Relaxed structures: V2Te3

One point defect at a time was put into V2Te3: V vacancy; V interstitial. The perfect cell has 30 atoms. Its lattice was held, and the atoms relaxed.

V2Te3 (R-3c), spin-polarized, relaxed in r2SCAN:
{"group": "R-3c", "cell": {"a": 6.883, "c": 18.084}, "sites": [["Te", "18e", 0, 0.3383, 0.25], ["V", "12c", 0, 0, 0.1672]]}

V2Te3 (R-3c), spin-polarized, relaxed in r2SCAN+D3(BJ)-ATM:
{"group": "R-3c", "cell": {"a": 6.836, "c": 17.987}, "sites": [["Te", "18e", 0, 0.3399, 0.25], ["V", "12c", 0, 0, 0.1676]]}

A neutral V vacancy in V2Te3 (R-3c), 30-atom cell, spin-polarized, relaxed in r2SCAN:
29
Lattice="-6.8831 0 0 -3.4415 5.9609 0 0 0 -18.084" pbc="T T T"
Te -8 1.986 -16.599
Te -4.603 4.001 -16.599
Te -8.046 5.935 -16.599
V 0 0 -15.067
V -3.442 1.987 -15.084
Te -2.323 0.002 -13.548
Te -5.72 2.011 -13.548
Te -2.282 3.948 -13.548
V 0 0 -12.036
V -6.883 3.974 -12.028
Te -4.607 0.033 -10.514
Te -1.166 1.955 -10.514
Te -4.552 3.973 -10.514
V -3.442 1.987 -8.985
V -6.883 3.974 -8.988
Te -5.766 1.977 -7.493
Te -9.171 4.005 -7.493
Te -5.712 5.94 -7.493
V -3.442 1.987 -6.014
Te -8.036 2.007 -4.539
Te -4.604 3.959 -4.539
Te -8.01 5.955 -4.539
V 0 0 -3.12
V -6.883 3.974 -3.057
Te -2.289 0.03 -1.566
Te -5.713 1.967 -1.566
Te -2.323 3.964 -1.566
V -3.442 1.987 -0.031
V -6.883 3.974 -0.043

A neutral V vacancy in V2Te3 (R-3c), 30-atom cell, spin-polarized, relaxed in PBEsol:
29
Lattice="-6.6583 0 0 -3.3292 5.7663 0 0 0 -17.6748" pbc="T T T"
V -3.329 1.922 -17.618
Te -7.685 1.924 -16.221
Te -4.482 3.915 -16.221
Te -7.808 5.693 -16.221
V -3.329 1.922 -14.809
V 0 0 -14.656
Te -2.3 0.001 -13.239
Te -5.507 1.991 -13.239
Te -2.18 3.774 -13.239
V 0 0 -11.824
V -6.658 3.844 -11.69
Te -4.478 0.078 -10.271
Te -1.158 1.849 -10.271
Te -4.352 3.839 -10.271
V -6.658 3.844 -8.887
V -3.329 1.922 -8.67
Te -5.645 1.891 -7.307
Te -8.856 3.944 -7.307
Te -5.473 5.698 -7.307
V -3.329 1.922 -5.98
Te -7.772 1.949 -4.468
Te -4.461 3.827 -4.468
Te -7.743 5.756 -4.468
V 0 0 -3.05
V -6.658 3.844 -2.931
Te -2.191 0.078 -1.518
Te -5.496 1.859 -1.518
Te -2.301 3.83 -1.518
V -6.658 3.844 -0.119

A neutral V vacancy in V2Te3 (R-3c), 30-atom cell, spin-polarized, relaxed in r2SCAN+D3(BJ)-ATM:
29
Lattice="-6.8364 0 0 -3.4182 5.9205 0 0 0 -17.9873" pbc="T T T"
Te -7.935 1.973 -16.511
Te -4.578 3.983 -16.511
Te -7.997 5.885 -16.511
V 0 0 -14.978
V -3.418 1.973 -15.011
Te -2.318 0.003 -13.474
Te -5.675 2.006 -13.474
Te -2.262 3.912 -13.474
V 0 0 -11.975
V -6.836 3.947 -11.955
Te -4.579 0.041 -10.454
Te -1.164 1.934 -10.454
Te -4.511 3.945 -10.454
V -3.418 1.973 -8.924
V -6.836 3.947 -8.941
Te -5.746 1.952 -7.443
Te -9.109 4.001 -7.443
Te -5.653 5.889 -7.443
V -3.418 1.973 -5.993
Te -7.977 1.996 -4.528
Te -4.577 3.935 -4.528
Te -7.956 5.91 -4.528
V 0 0 -3.108
V -6.836 3.947 -3.038
Te -2.268 0.039 -1.559
Te -5.668 1.945 -1.559
Te -2.318 3.937 -1.559
V -6.836 3.947 -0.053
V -3.418 1.973 -0.023

A neutral V interstitial in V2Te3 (R-3c), 30-atom cell, spin-polarized, relaxed in r2SCAN:
31
Lattice="-6.8831 0 0 -3.4415 5.9609 0 0 0 -18.084" pbc="T T T"
Te -7.979 1.94 -16.647
Te -4.574 4.042 -16.647
Te -8.097 5.94 -16.647
V -3.442 1.987 -15.095
V -6.883 3.974 -15.088
V 0 0 -15.046
Te -2.335 0.024 -13.512
Te -5.695 2.01 -13.512
Te -2.295 3.927 -13.512
V 0 0 -11.993
V -6.883 3.974 -12.006
Te -4.606 0.016 -10.475
Te -1.152 1.964 -10.475
Te -4.566 3.981 -10.475
V -3.442 1.987 -8.995
V -6.883 3.974 -8.999
Te -5.775 1.985 -7.502
Te -9.16 4.008 -7.502
Te -5.715 5.928 -7.502
V 0 0 -6.01
V -3.442 1.987 -6.034
Te -8.051 2.025 -4.537
Te -4.611 3.936 -4.537
Te -7.986 5.96 -4.537
V 0 0 -3.067
V -6.883 3.974 -3.026
Te -2.284 0.037 -1.579
Te -5.709 1.96 -1.579
Te -2.332 3.964 -1.579
V -6.883 3.974 -0.09
V -3.442 1.987 -0.042

A neutral V interstitial in V2Te3 (R-3c), 30-atom cell, spin-polarized, relaxed in PBEsol:
31
Lattice="-6.6583 0 0 -3.3292 5.7663 0 0 0 -17.6748" pbc="T T T"
V -3.329 1.922 -17.666
Te -7.686 1.84 -16.288
Te -4.409 3.956 -16.288
Te -7.88 5.736 -16.288
V -3.329 1.922 -14.803
V -6.658 3.844 -14.788
V 0 0 -14.645
Te -2.296 0.048 -13.185
Te -5.469 1.965 -13.185
Te -2.223 3.754 -13.185
V 0 0 -11.784
V -6.658 3.844 -11.662
Te -4.488 0.07 -10.246
Te -1.146 1.844 -10.246
Te -4.354 3.852 -10.246
V -6.658 3.844 -8.886
V -3.329 1.922 -8.727
Te -5.637 1.925 -7.34
Te -8.831 3.919 -7.34
Te -5.507 5.688 -7.34
V -3.329 1.922 -5.965
V 0 0 -5.813
Te -7.811 2 -4.433
Te -4.485 3.768 -4.433
Te -7.679 5.764 -4.433
V 0 0 -3.055
V -6.658 3.844 -2.883
Te -2.187 0.074 -1.534
Te -5.501 1.857 -1.534
Te -2.3 3.836 -1.534
V -6.658 3.844 -0.096

A neutral V interstitial in V2Te3 (R-3c), 30-atom cell, spin-polarized, relaxed in r2SCAN+D3(BJ)-ATM:
31
Lattice="-6.8364 0 0 -3.4182 5.9205 0 0 0 -17.9873" pbc="T T T"
Te -7.917 1.92 -16.563
Te -4.54 4.025 -16.563
Te -8.052 5.896 -16.563
V 0 0 -14.956
V -3.418 1.973 -15.024
V -6.836 3.947 -15.009
Te -2.326 0.032 -13.434
Te -5.646 1.999 -13.434
Te -2.283 3.89 -13.434
V 0 0 -11.937
V -6.836 3.947 -11.937
Te -4.581 0.025 -10.419
Te -1.149 1.941 -10.419
Te -4.525 3.955 -10.419
V -6.836 3.947 -8.959
V -3.418 1.973 -8.94
Te -5.745 1.972 -7.463
Te -9.092 3.99 -7.463
Te -5.672 5.879 -7.463
V 0 0 -5.97
V -3.418 1.973 -6.009
Te -8.001 2.02 -4.513
Te -4.585 3.902 -4.513
Te -7.923 5.919 -4.513
V 0 0 -3.057
V -6.836 3.947 -3.002
Te -2.265 0.045 -1.57
Te -5.665 1.939 -1.57
Te -2.325 3.937 -1.57
V -6.836 3.947 -0.091
V -3.418 1.973 -0.035
